Relaxed point defects in BaAl4Sb2O12 (I4/m)

Each is one defect in a periodic cell, named by the atoms that it adds and removes. Nearby atoms may have rearranged, and its site needn't be the most stable one. Unless it was free, the lattice is the bulk crystal's, which may come from another functional.

Al in place of one O atom (Al25Ba6O71Sb12, charge +2, atomic moments summing to 0.4 μB), loosely relaxed in r2SCAN:
114
Lattice="-9.8801 0 0 0 -9.8801 0 -4.9401 -4.9401 13.1766" pbc="T T T"
O -1.979 -8.406 -0.001
O -4.481 -8.325 -0.001
O -8.414 -7.678 -0.001
Sb -1.629 -6.417 0
Al -5.486 -3.528 -0.001
O -6.722 -3.434 1.388
O -3.488 -2.933 1.407
O -3.277 -10.235 1.547
O -6.68 -9.491 1.482
Al -3.308 -8.377 1.462
O -6.531 -6.924 1.504
O -10.25 -6.548 1.519
O -2.936 -6.496 1.483
Al -1.496 -3.329 1.473
Al -6.682 -1.465 1.462
Al -8.434 -6.685 1.581
O -9.517 -3.236 1.611
Ba -9.934 -9.974 1.926
O -8.224 -5.33 2.85
Ba -4.892 -5.102 2.76
O -5.356 -1.614 2.839
O -2.014 -8.336 2.911
O -4.594 -8.211 2.85
Al -1.646 -6.434 2.947
O -1.727 -4.583 2.858
O -1.63 -2.038 2.892
Al -3.521 -1.657 2.945
O -7.893 -1.613 2.892
Al -6.45 -8.28 2.958
O -8.374 -7.924 2.951
Al -8.293 -3.481 2.992
Sb -6.563 -11.386 4.393
O -3.407 -10.364 4.383
O -6.542 -9.438 4.391
Sb -3.356 -8.421 4.39
O -6.449 -6.937 4.393
Sb -8.424 -6.556 4.424
O -10.367 -6.499 4.393
O -2.986 -6.437 4.391
O -6.949 -3.487 4.388
Sb -11.411 -3.359 4.395
O -9.46 -3.402 4.413
O -3.519 -2.984 4.384
Al -3.491 -11.533 5.834
Al -6.451 -8.268 5.85
Al -11.549 -6.436 5.848
O -11.468 -11.904 5.857
O -5.342 -11.564 5.927
O -7.904 -11.451 5.858
O -11.912 -8.341 5.865
O -4.597 -8.228 5.913
O -8.358 -7.889 5.879
O -8.233 -5.323 5.939
O -11.592 -4.585 5.926
Al -8.278 -3.468 5.859
Ba -4.974 -4.952 6.372
Ba -9.914 -9.892 6.791
O -3.293 -10.263 7.234
O -6.652 -9.525 7.248
O -10.282 -6.624 7.247
Al -6.609 -11.376 7.327
Al -3.339 -8.409 7.315
O -6.527 -6.964 7.317
Al -8.431 -6.593 7.339
O -2.966 -6.511 7.316
O -6.971 -3.401 7.309
Al -11.39 -3.327 7.325
O -9.537 -3.287 7.262
O -3.419 -2.95 7.295
Sb -3.484 -11.495 8.748
O -11.388 -11.877 8.781
O -7.927 -11.376 8.783
O -5.427 -11.439 8.781
O -11.888 -8.428 8.786
Sb -6.472 -8.298 8.779
O -4.521 -8.342 8.76
O -8.46 -7.924 8.79
Sb -11.504 -6.447 8.78
O -8.347 -5.424 8.791
O -11.483 -4.498 8.783
Sb -8.295 -3.481 8.783
Al -11.39 -13.22 10.216
O -13.314 -12.863 10.223
Al -6.586 -11.373 10.227
Al -13.234 -8.421 10.181
Al -8.461 -6.597 10.229
O -6.954 -13.276 10.263
O -9.534 -13.151 10.323
O -13.164 -10.27 10.324
O -6.667 -9.522 10.315
O -6.571 -6.977 10.282
O -12.833 -6.553 10.281
O -10.297 -6.555 10.334
Ba -9.833 -10.043 10.422
Ba -4.994 -5.032 11.25
Al -13.374 -11.625 11.594
O -4.577 -8.176 11.562
O -8.218 -5.294 11.626
Al -8.248 -13.316 11.713
O -11.471 -11.864 11.67
O -5.311 -11.487 11.656
O -7.876 -11.435 11.693
Al -6.436 -8.269 11.7
Al -11.623 -6.405 11.711
O -11.62 -4.551 11.692
O -11.662 -8.374 11.786
O -8.428 -7.873 11.766
Sb -11.36 -13.146 13.175
O -6.467 -9.4 13.175
Sb -13.35 -8.676 13.175
O -6.388 -6.914 13.175
O -12.858 -6.569 13.175
O -10.333 -6.603 13.175
Sb -8.304 -6.452 13.175

Al in place of one O atom (Al25Ba6O71Sb12, charge +4, atomic moments summing to 0.7 μB), loosely relaxed in r2SCAN:
114
Lattice="-9.8801 0 0 0 -9.8801 0 -4.9401 -4.9401 13.1766" pbc="T T T"
O -1.474 -4.46 0.024
O -1.455 -1.993 0.049
Al -6.616 -1.475 1.34
Al -3.319 -8.391 1.428
Al -8.381 -6.615 1.405
O -2.919 -6.497 1.45
Al -1.609 -3.281 1.41
O -3.293 -10.256 1.542
Ba -9.923 -9.662 1.509
O -6.655 -9.543 1.525
O -6.497 -6.989 1.452
O -10.238 -6.661 1.505
O -7.041 -3.335 1.552
O -3.384 -2.86 1.577
Ba -4.926 -5.086 2.427
O -1.644 -4.6 2.745
O -4.581 -8.206 2.834
O -8.213 -5.371 2.825
O -5.488 -1.659 2.839
Al -6.441 -8.261 2.905
O -2.011 -8.35 2.895
O -8.356 -7.922 2.88
Al -1.621 -6.49 2.895
O -10.921 -2.128 2.901
Al -3.677 -1.566 2.907
Al -8.003 -3.64 3.049
O -8.207 -1.608 3.062
O -3.434 -10.344 4.34
Sb -11.476 -3.533 4.34
O -3.45 -2.893 4.32
Al -9.591 -1.752 4.293
Sb -6.612 -11.325 4.413
O -6.543 -9.419 4.37
Sb -3.349 -8.374 4.363
O -6.436 -6.944 4.359
Sb -8.419 -6.636 4.378
O -10.358 -6.463 4.366
O -2.958 -6.381 4.352
O -9.387 -3.556 4.362
O -6.873 -3.452 4.461
O -11.058 -11.792 5.48
O -8.251 -11.409 5.592
Al -3.533 -11.442 5.801
O -11.889 -8.337 5.823
Al -6.436 -8.257 5.839
Al -11.511 -6.469 5.839
O -5.402 -11.518 5.925
O -4.578 -8.218 5.891
O -8.35 -7.928 5.863
O -8.172 -5.383 5.9
O -11.557 -4.575 5.937
Al -8.219 -3.589 5.902
Ba -4.944 -5.009 6.325
O -3.235 -2.845 7.131
O -3.236 -10.244 7.185
Ba -9.908 -9.726 7.172
O -6.643 -9.549 7.226
O -10.244 -6.629 7.228
O -9.488 -3.337 7.231
O -6.964 -3.303 7.241
Al -3.314 -8.387 7.301
O -6.489 -6.984 7.286
Al -8.386 -6.601 7.327
O -2.922 -6.499 7.281
Al -6.504 -11.353 7.448
Al -11.298 -3.351 7.37
O -11.294 -11.865 8.726
Sb -3.38 -11.468 8.743
O -4.476 -8.356 8.741
O -5.331 -11.469 8.795
O -7.874 -11.363 8.774
O -11.852 -8.422 8.752
Sb -6.422 -8.298 8.775
O -8.407 -7.917 8.771
Sb -11.469 -6.444 8.77
O -8.29 -5.407 8.756
O -11.435 -4.496 8.777
Sb -8.266 -3.46 8.794
O -6.927 -13.271 10.246
Al -11.341 -13.211 10.232
O -13.23 -12.823 10.188
Al -6.55 -11.372 10.245
Al -13.181 -8.415 10.199
O -6.508 -6.96 10.241
Al -8.39 -6.585 10.214
O -12.801 -6.518 10.227
O -9.494 -13.161 10.309
O -13.097 -10.264 10.285
O -6.617 -9.526 10.301
O -10.239 -6.647 10.302
Ba -9.89 -9.891 10.798
Ba -4.908 -4.963 11.099
O -4.595 -8.209 11.539
O -5.289 -11.551 11.628
O -8.197 -5.32 11.625
O -11.542 -4.606 11.622
Al -8.233 -13.343 11.712
O -11.422 -11.921 11.678
Al -13.316 -11.536 11.681
O -7.858 -11.429 11.698
O -11.919 -8.335 11.726
Al -6.419 -8.252 11.687
O -8.305 -7.891 11.741
Al -11.52 -6.457 11.686
Sb -11.361 -13.254 13.143
O -13.342 -12.875 13.133
Sb -6.522 -11.371 13.149
Sb -13.305 -8.416 13.124
O -6.918 -13.357 13.162
O -9.415 -13.292 13.163
O -13.22 -10.383 13.156
O -10.346 -6.544 13.159
Sb -8.399 -6.517 13.151
O -12.879 -6.399 13.175

Al in place of one O atom (Al25Ba6O71Sb12, charge -2, atomic moments summing to 0.9 μB), loosely relaxed in r2SCAN:
114
Lattice="-9.8801 0 0 0 -9.8801 0 -4.9401 -4.9401 13.1766" pbc="T T T"
O -8.391 -8.024 0.008
O -1.512 -1.695 0.049
O -1.184 -4.054 0.091
Sb -8.369 -3.248 0.062
Al -9.997 -5.056 1.21
O -6.451 -6.899 1.435
Al -1.721 -3.06 1.437
Al -3.346 -8.429 1.492
Al -8.305 -6.762 1.484
O -6.792 -3.28 1.511
O -3.49 -2.89 1.461
Al -6.522 -1.429 1.463
O -3.34 -10.251 1.572
O -6.521 -9.479 1.555
O -3.021 -6.623 1.614
O -10.144 -6.818 1.756
Ba -9.843 -9.745 1.933
O -8.547 -4.968 2.276
O -1.426 -4.621 2.432
Ba -4.884 -5.003 2.539
O -4.57 -8.315 2.897
O -8.187 -7.943 2.902
O -1.52 -1.98 2.867
O -7.868 -1.56 2.925
O -5.3 -1.579 2.897
O -2.017 -8.42 2.991
Al -6.386 -8.232 3.025
Al -1.656 -6.551 2.962
Al -7.978 -3.456 3.006
Al -3.47 -1.609 2.999
Sb -6.506 -11.343 4.423
O -3.351 -10.353 4.441
Sb -3.368 -8.401 4.443
O -6.191 -6.969 4.45
Sb -8.389 -6.357 4.433
O -3.037 -6.404 4.413
O -6.776 -3.498 4.41
Sb -11.281 -3.432 4.42
O -9.252 -3.354 4.385
O -3.498 -2.947 4.37
O -6.511 -9.425 4.451
O -10.468 -6.52 4.452
Al -3.43 -11.555 5.845
O -11.41 -11.913 5.87
O -7.849 -11.445 5.872
O -11.9 -8.34 5.909
Al -6.414 -8.197 5.855
O -8.296 -7.81 5.892
Al -11.541 -6.436 5.887
Al -8.206 -3.464 5.896
O -5.291 -11.536 5.952
O -4.556 -8.283 6.003
O -11.564 -4.616 6.099
O -8.182 -5.231 6.211
Ba -4.955 -4.981 6.289
Ba -9.847 -9.851 6.871
Al -6.571 -11.353 7.333
O -3.23 -10.274 7.261
O -6.635 -9.504 7.26
O -10.26 -6.692 7.289
O -6.905 -3.355 7.333
O -9.51 -3.191 7.256
O -3.391 -2.938 7.318
Al -3.293 -8.428 7.367
O -6.463 -6.953 7.373
Al -8.392 -6.583 7.368
O -2.958 -6.527 7.353
Al -11.363 -3.302 7.355
O -5.402 -11.417 8.748
O -11.353 -11.838 8.79
Sb -3.461 -11.481 8.79
O -7.902 -11.361 8.768
O -11.857 -8.424 8.836
O -4.468 -8.356 8.796
Sb -6.414 -8.307 8.81
O -8.406 -7.949 8.817
Sb -11.476 -6.426 8.795
O -8.386 -5.437 8.826
O -11.412 -4.479 8.797
Sb -8.291 -3.489 8.756
O -6.983 -13.35 10.206
Al -11.366 -13.176 10.224
O -13.232 -12.858 10.219
Al -6.591 -11.407 10.172
O -6.527 -6.917 10.247
Al -8.417 -6.612 10.236
O -9.541 -13.167 10.268
O -13.174 -10.264 10.337
Al -13.194 -8.387 10.26
O -10.262 -6.688 10.342
O -12.791 -6.455 10.259
O -6.585 -9.517 10.371
Ba -9.951 -9.846 10.68
Ba -4.95 -4.904 11.28
O -5.336 -11.829 11.417
O -8.004 -11.518 11.535
O -4.561 -8.004 11.509
O -8.3 -5.32 11.579
O -11.496 -4.548 11.605
Al -8.316 -13.385 11.654
O -11.474 -11.874 11.714
Al -13.434 -11.582 11.694
Al -6.35 -8.129 11.708
Al -11.529 -6.389 11.722
O -11.944 -8.304 11.775
O -8.275 -7.872 11.764
Sb -6.676 -11.484 13.032
O -7.003 -13.449 13.132
O -13.589 -10.489 13.135
O -9.419 -13.28 13.158
Sb -11.35 -13.236 13.167
O -10.349 -6.448 13.151
Sb -8.435 -6.448 13.159
O -12.783 -6.228 13.171

Al in place of one Ba atom (Al25Ba5O72Sb12, charge +1), loosely relaxed in r2SCAN:
114
Lattice="-9.8801 0 0 0 -9.8801 0 -4.9401 -4.9401 13.1766" pbc="T T T"
Sb -6.397 -8.298 0.019
Sb -1.611 -6.355 -0.001
O -1.592 -4.444 0.005
Sb -3.464 -1.605 0.001
O -8.443 -7.896 0.102
O -1.534 -8.421 0.387
Al -8.273 -6.468 1.432
O -3.28 -10.242 1.525
O -6.51 -9.507 1.545
Al -3.241 -8.43 1.464
O -6.464 -6.982 1.532
O -2.909 -6.511 1.494
O -9.5 -3.352 1.519
O -6.94 -3.415 1.46
Al -1.453 -3.201 1.457
O -3.386 -2.92 1.473
Al -6.602 -1.483 1.458
O -10.227 -6.489 1.576
Al -10.189 -8.299 1.844
Ba -4.947 -4.83 2.534
O -8.627 -7.942 2.789
Al -6.308 -8.304 2.937
O -1.804 -8.311 2.916
O -4.451 -8.226 2.872
O -8.168 -5.335 2.87
O -1.714 -4.499 2.856
Al -8.253 -3.433 2.925
O -1.548 -1.971 2.911
O -5.292 -1.685 2.856
O -7.851 -1.574 2.896
Al -3.43 -1.618 2.93
Al -1.719 -6.268 3.004
O -6.496 -7.004 4.299
Sb -6.552 -11.386 4.371
O -3.345 -10.336 4.393
O -6.487 -9.432 4.372
Sb -3.286 -8.415 4.436
Sb -8.446 -6.569 4.383
O -10.38 -6.437 4.395
O -2.974 -6.431 4.385
O -6.903 -3.495 4.39
O -9.41 -3.407 4.381
Sb -11.353 -3.266 4.391
O -3.467 -2.942 4.403
Al -6.437 -8.275 5.834
O -8.364 -7.9 5.838
Al -8.239 -3.48 5.822
O -11.435 -11.865 5.896
O -7.873 -11.453 5.861
O -5.318 -11.543 5.914
Al -3.47 -11.518 5.851
O -11.86 -8.312 5.887
O -4.567 -8.203 5.912
Al -11.518 -6.385 5.878
O -8.207 -5.343 5.906
O -11.576 -4.541 5.908
Ba -4.941 -4.931 6.325
Ba -9.865 -9.915 6.844
O -6.625 -9.521 7.243
O -9.516 -3.29 7.231
Al -6.58 -11.373 7.311
O -3.291 -10.247 7.253
O -6.51 -6.973 7.276
O -10.261 -6.584 7.259
Al -8.408 -6.59 7.326
O -2.944 -6.488 7.306
O -6.943 -3.407 7.291
Al -11.378 -3.3 7.328
O -3.408 -2.931 7.311
Al -3.313 -8.396 7.35
Sb -8.28 -3.473 8.746
O -11.38 -11.855 8.795
O -5.424 -11.452 8.781
Sb -3.476 -11.485 8.786
O -7.915 -11.375 8.782
O -11.865 -8.399 8.79
Sb -6.437 -8.289 8.779
O -4.488 -8.326 8.79
O -8.418 -7.914 8.773
Sb -11.499 -6.414 8.795
O -8.317 -5.416 8.777
O -11.476 -4.468 8.779
Al -11.415 -13.189 10.229
Al -6.582 -11.389 10.222
Al -13.193 -8.394 10.24
Al -8.396 -6.58 10.23
O -6.983 -13.284 10.274
O -9.563 -13.149 10.257
O -13.295 -12.811 10.293
O -13.162 -10.256 10.32
O -6.646 -9.53 10.325
O -6.499 -6.956 10.252
O -10.252 -6.585 10.317
O -12.822 -6.482 10.274
Ba -9.908 -9.858 10.645
Ba -4.942 -5.019 11.49
Al -8.376 -13.356 11.594
O -4.579 -8.215 11.641
O -11.442 -11.901 11.745
Al -13.35 -11.515 11.719
O -5.331 -11.539 11.662
O -11.884 -8.341 11.682
Al -6.442 -8.234 11.712
O -8.357 -7.863 11.68
Al -11.513 -6.434 11.726
O -8.183 -5.287 11.656
O -11.541 -4.56 11.661
O -7.876 -11.534 11.757
O -6.433 -6.926 13.136
O -9.325 -13.259 13.168
O -13.232 -10.337 13.152
Sb -13.214 -8.374 13.165
O -10.346 -6.493 13.174
O -12.816 -6.418 13.155

Al in place of one Sb atom (Al25Ba6O72Sb11, charge -2), loosely relaxed in r2SCAN:
114
Lattice="-9.8801 0 0 0 -9.8801 0 -4.9401 -4.9401 13.1766" pbc="T T T"
O -1.979 -8.394 0
Sb -6.433 -8.305 0
O -4.474 -8.326 0
O -8.409 -7.909 0
Sb -1.61 -6.404 0
O -8.32 -5.35 -0.001
O -1.621 -4.464 0
Al -8.281 -3.464 -0.001
O -1.483 -1.942 0
O -5.396 -1.563 -0.001
Sb -3.46 -1.609 0
O -7.915 -1.471 0
Al -8.395 -6.505 1.402
O -6.98 -3.383 1.448
Al -1.41 -3.295 1.438
Al -6.646 -1.546 1.396
O -3.268 -10.249 1.536
O -6.604 -9.524 1.542
Al -3.301 -8.396 1.453
O -6.482 -6.959 1.474
O -10.262 -6.6 1.534
O -2.947 -6.488 1.485
O -9.495 -3.258 1.467
O -3.371 -2.93 1.487
Ba -9.827 -9.932 1.832
Ba -5.039 -4.862 2.414
Al -8.275 -3.452 2.809
Al -6.425 -8.251 2.928
O -1.998 -8.332 2.918
O -4.562 -8.224 2.869
O -8.331 -7.882 2.908
Al -1.646 -6.417 2.935
O -8.203 -5.318 2.862
O -1.66 -4.564 2.864
O -1.546 -1.987 2.926
O -5.314 -1.681 2.852
Al -3.456 -1.64 2.93
O -7.895 -1.538 2.927
Sb -6.548 -11.374 4.369
O -3.377 -10.356 4.398
O -6.496 -9.418 4.395
Sb -3.326 -8.406 4.396
O -6.413 -6.922 4.397
Sb -8.402 -6.556 4.374
O -10.353 -6.504 4.396
O -2.961 -6.422 4.41
O -6.897 -3.474 4.396
O -9.398 -3.386 4.37
Sb -11.344 -3.331 4.383
O -3.456 -2.968 4.403
Al -3.456 -11.525 5.849
Al -6.417 -8.248 5.843
Al -8.23 -3.468 5.816
O -11.421 -11.886 5.878
O -5.313 -11.549 5.92
O -7.872 -11.432 5.869
O -11.875 -8.343 5.88
O -4.556 -8.22 5.935
O -8.333 -7.884 5.87
Al -11.514 -6.426 5.854
O -8.212 -5.326 5.917
O -11.544 -4.565 5.924
Ba -4.929 -4.949 6.239
Ba -9.869 -9.89 6.933
O -9.496 -3.279 7.241
Al -6.574 -11.366 7.322
O -3.272 -10.267 7.26
O -6.604 -9.506 7.252
O -6.482 -6.946 7.298
O -10.254 -6.609 7.257
Al -8.397 -6.585 7.327
O -2.931 -6.493 7.307
O -6.935 -3.404 7.296
Al -11.357 -3.308 7.334
O -3.393 -2.944 7.307
Al -3.291 -8.408 7.36
O -11.353 -11.863 8.78
Sb -3.462 -11.496 8.803
O -7.902 -11.362 8.767
O -5.413 -11.445 8.78
O -11.838 -8.413 8.78
Sb -6.406 -8.271 8.793
O -4.459 -8.325 8.806
O -8.397 -7.909 8.774
Sb -11.488 -6.434 8.808
O -8.318 -5.415 8.778
O -11.436 -4.477 8.781
Sb -8.266 -3.466 8.781
Al -11.364 -13.191 10.249
Al -6.587 -11.357 10.241
O -6.486 -6.926 10.249
Al -8.397 -6.58 10.246
O -12.836 -6.478 10.249
O -6.938 -13.272 10.258
O -9.502 -13.164 10.307
O -13.27 -12.822 10.269
O -13.142 -10.258 10.314
O -6.601 -9.503 10.313
O -10.254 -6.62 10.325
Al -13.216 -8.392 10.367
Ba -9.98 -9.802 10.766
Ba -4.887 -4.992 11.346
O -5.323 -11.541 11.642
O -8.21 -5.309 11.641
O -11.545 -4.584 11.635
Al -8.241 -13.337 11.724
O -11.422 -11.899 11.703
O -7.888 -11.428 11.692
O -11.919 -8.324 11.727
Al -6.35 -8.234 11.738
O -4.556 -8.198 11.708
O -8.312 -7.869 11.689
Al -13.336 -11.446 11.774
Al -11.586 -6.487 11.779

Sb in place of one O atom (Al24Ba6O71Sb13, charge +1), loosely relaxed in r2SCAN:
114
Lattice="-9.8801 0 0 0 -9.8801 0 -4.9401 -4.9401 13.1766" pbc="T T T"
Sb -9.466 -9.763 0.014
Sb -6.581 -8.357 -0.001
O -2.064 -8.357 0
O -4.581 -8.26 0.001
Sb -1.607 -6.41 0.002
O -8.323 -5.493 0
O -1.542 -4.466 0
Sb -8.287 -3.485 -0.001
O -1.484 -1.993 0
O -5.416 -1.595 0
Sb -3.454 -1.577 0.001
Al -3.353 -8.379 1.428
Al -1.473 -3.272 1.439
O -3.343 -10.233 1.536
O -6.581 -6.931 1.483
O -10.219 -6.611 1.516
O -2.928 -6.445 1.483
O -6.953 -3.393 1.458
O -9.493 -3.305 1.53
O -3.391 -2.927 1.473
Al -6.545 -1.471 1.476
O -6.491 -9.537 1.628
Al -8.393 -6.453 1.589
Ba -4.924 -4.939 2.368
O -2.044 -8.289 2.911
Al -6.422 -8.223 2.933
O -4.584 -8.128 2.868
Al -1.638 -6.412 2.924
O -8.214 -5.246 2.934
O -1.643 -4.563 2.854
Al -8.236 -3.414 2.947
O -1.565 -2.018 2.911
O -5.299 -1.721 2.883
O -7.839 -1.561 2.923
Al -3.459 -1.631 2.915
O -8.321 -7.807 2.955
Ba -9.892 -9.854 3.499
Sb -6.511 -11.354 4.403
O -3.363 -10.321 4.37
O -6.522 -9.394 4.403
Sb -3.363 -8.356 4.383
O -6.412 -6.88 4.429
O -10.341 -6.516 4.391
Sb -8.386 -6.501 4.445
O -2.966 -6.373 4.405
O -6.91 -3.452 4.424
Sb -11.369 -3.346 4.385
O -9.413 -3.307 4.397
O -3.467 -2.962 4.398
O -11.419 -11.85 5.847
Al -3.445 -11.497 5.817
Al -11.517 -6.408 5.84
O -5.301 -11.533 5.936
O -7.881 -11.392 5.867
O -11.875 -8.317 5.851
Al -6.421 -8.224 5.857
O -4.569 -8.179 5.927
O -8.335 -7.873 5.889
O -11.528 -4.553 5.926
Al -8.243 -3.421 5.854
O -8.218 -5.28 5.961
Ba -4.948 -4.92 6.008
O -3.278 -10.219 7.215
Ba -9.885 -9.859 7.156
O -10.24 -6.593 7.239
O -9.509 -3.239 7.249
Al -6.577 -11.348 7.338
O -6.588 -9.493 7.251
Al -3.302 -8.36 7.322
O -6.479 -6.909 7.331
O -2.942 -6.45 7.308
O -6.934 -3.377 7.326
Al -11.362 -3.284 7.32
O -3.396 -2.935 7.287
Al -8.385 -6.557 7.361
O -11.351 -11.82 8.748
Sb -3.446 -11.442 8.729
O -5.401 -11.458 8.786
O -7.907 -11.314 8.77
O -11.85 -8.394 8.752
Sb -6.429 -8.285 8.792
O -4.473 -8.247 8.778
O -8.406 -7.903 8.778
Sb -11.45 -6.416 8.771
O -8.303 -5.382 8.808
O -11.462 -4.455 8.773
Sb -8.302 -3.418 8.793
Ba -4.949 -4.915 9.667
Al -11.361 -13.163 10.243
O -13.261 -12.747 10.22
O -13.156 -10.187 10.242
Al -13.177 -8.354 10.228
O -6.983 -13.229 10.266
O -9.523 -13.067 10.308
Al -6.577 -11.352 10.254
O -6.582 -9.503 10.323
O -6.504 -6.957 10.266
O -10.239 -6.662 10.294
Al -8.398 -6.572 10.262
O -12.778 -6.501 10.251
Ba -9.862 -9.877 10.811
O -11.43 -4.597 11.547
Al -13.333 -11.394 11.588
O -4.553 -8.246 11.645
O -8.283 -5.293 11.641
Al -8.294 -13.32 11.75
O -11.521 -11.87 11.691
O -5.279 -11.552 11.663
O -7.866 -11.387 11.694
O -11.893 -8.335 11.717
Al -6.412 -8.211 11.737
O -8.33 -7.867 11.705
Al -11.486 -6.412 11.7
O -12.827 -6.382 13.174

Sb in place of one O atom (Al24Ba6O71Sb13, charge +3), loosely relaxed in r2SCAN:
114
Lattice="-9.8801 0 0 0 -9.8801 0 -4.9401 -4.9401 13.1766" pbc="T T T"
O -4.487 -8.33 -0.001
Sb -1.64 -6.407 0
Sb -8.401 -3.724 0
O -5.351 -1.688 0
Sb -3.313 -1.43 -0.001
O -6.682 -3.443 1.426
O -3.49 -2.923 1.378
O -6.677 -9.5 1.475
Al -3.32 -8.345 1.467
O -6.53 -6.915 1.503
O -10.257 -6.535 1.515
O -2.958 -6.465 1.481
Al -1.477 -3.33 1.477
Al -6.665 -1.479 1.469
O -3.275 -10.212 1.57
Al -8.44 -6.685 1.582
O -9.506 -3.237 1.611
Ba -9.929 -9.958 1.941
O -5.349 -1.611 2.841
O -2.023 -8.318 2.906
O -4.602 -8.197 2.856
O -8.376 -7.922 2.947
Al -1.652 -6.424 2.947
O -8.225 -5.331 2.852
O -1.729 -4.576 2.856
O -1.644 -2.044 2.881
O -7.886 -1.625 2.888
Al -6.458 -8.292 2.958
Ba -4.934 -5.164 2.965
Al -8.306 -3.485 3.014
Al -3.523 -1.648 2.962
Sb -6.561 -11.392 4.397
O -3.403 -10.36 4.388
O -6.548 -9.443 4.389
Sb -3.359 -8.417 4.394
O -6.458 -6.943 4.397
Sb -8.434 -6.555 4.429
O -10.373 -6.496 4.39
O -2.991 -6.431 4.398
O -6.951 -3.494 4.394
Sb -11.422 -3.362 4.401
O -9.47 -3.397 4.419
O -3.527 -2.983 4.38
Al -3.496 -11.533 5.838
Al -6.454 -8.271 5.85
Al -11.553 -6.433 5.85
O -11.477 -11.905 5.853
O -5.343 -11.565 5.928
O -7.906 -11.455 5.853
O -11.915 -8.337 5.861
O -4.603 -8.227 5.911
O -8.362 -7.89 5.876
O -8.238 -5.323 5.939
O -11.6 -4.586 5.929
Al -8.283 -3.471 5.864
Ba -4.976 -4.951 6.483
Ba -9.917 -9.888 6.687
O -3.298 -10.263 7.234
O -6.66 -9.526 7.246
O -10.284 -6.624 7.246
Al -6.612 -11.373 7.324
Al -3.343 -8.411 7.31
O -6.537 -6.964 7.32
Al -8.436 -6.592 7.335
O -2.967 -6.515 7.32
O -6.975 -3.397 7.313
Al -11.394 -3.331 7.325
O -9.543 -3.285 7.263
O -3.423 -2.951 7.298
Sb -3.492 -11.495 8.743
O -11.397 -11.884 8.777
O -7.931 -11.371 8.775
O -5.433 -11.437 8.784
O -11.891 -8.435 8.78
Sb -6.482 -8.299 8.772
O -4.531 -8.337 8.754
O -8.467 -7.924 8.794
Sb -11.503 -6.453 8.776
O -8.343 -5.42 8.786
O -11.49 -4.504 8.784
Sb -8.298 -3.479 8.778
Al -11.399 -13.233 10.215
O -13.316 -12.861 10.227
Al -6.592 -11.363 10.227
Ba -9.876 -10.103 10.212
Al -13.249 -8.425 10.159
Al -8.464 -6.588 10.211
O -6.964 -13.256 10.268
O -9.543 -13.138 10.317
O -13.165 -10.27 10.321
O -6.669 -9.515 10.317
O -6.586 -6.983 10.294
O -12.826 -6.567 10.286
O -10.29 -6.549 10.332
Ba -4.988 -5.02 11.232
Al -13.38 -11.623 11.592
O -4.566 -8.176 11.563
O -8.217 -5.272 11.604
Al -8.261 -13.285 11.707
O -11.47 -11.853 11.673
O -5.317 -11.475 11.66
O -7.897 -11.405 11.693
O -11.618 -8.382 11.749
Al -6.416 -8.269 11.696
Al -11.605 -6.42 11.705
O -11.617 -4.559 11.698
O -8.432 -7.863 11.798
O -6.937 -13.333 13.175
Sb -11.365 -13.144 13.175
O -13.358 -12.614 13.175
O -6.48 -9.385 13.175
Sb -10.144 -8.722 13.174
O -6.368 -6.892 13.175
O -12.821 -6.607 13.175
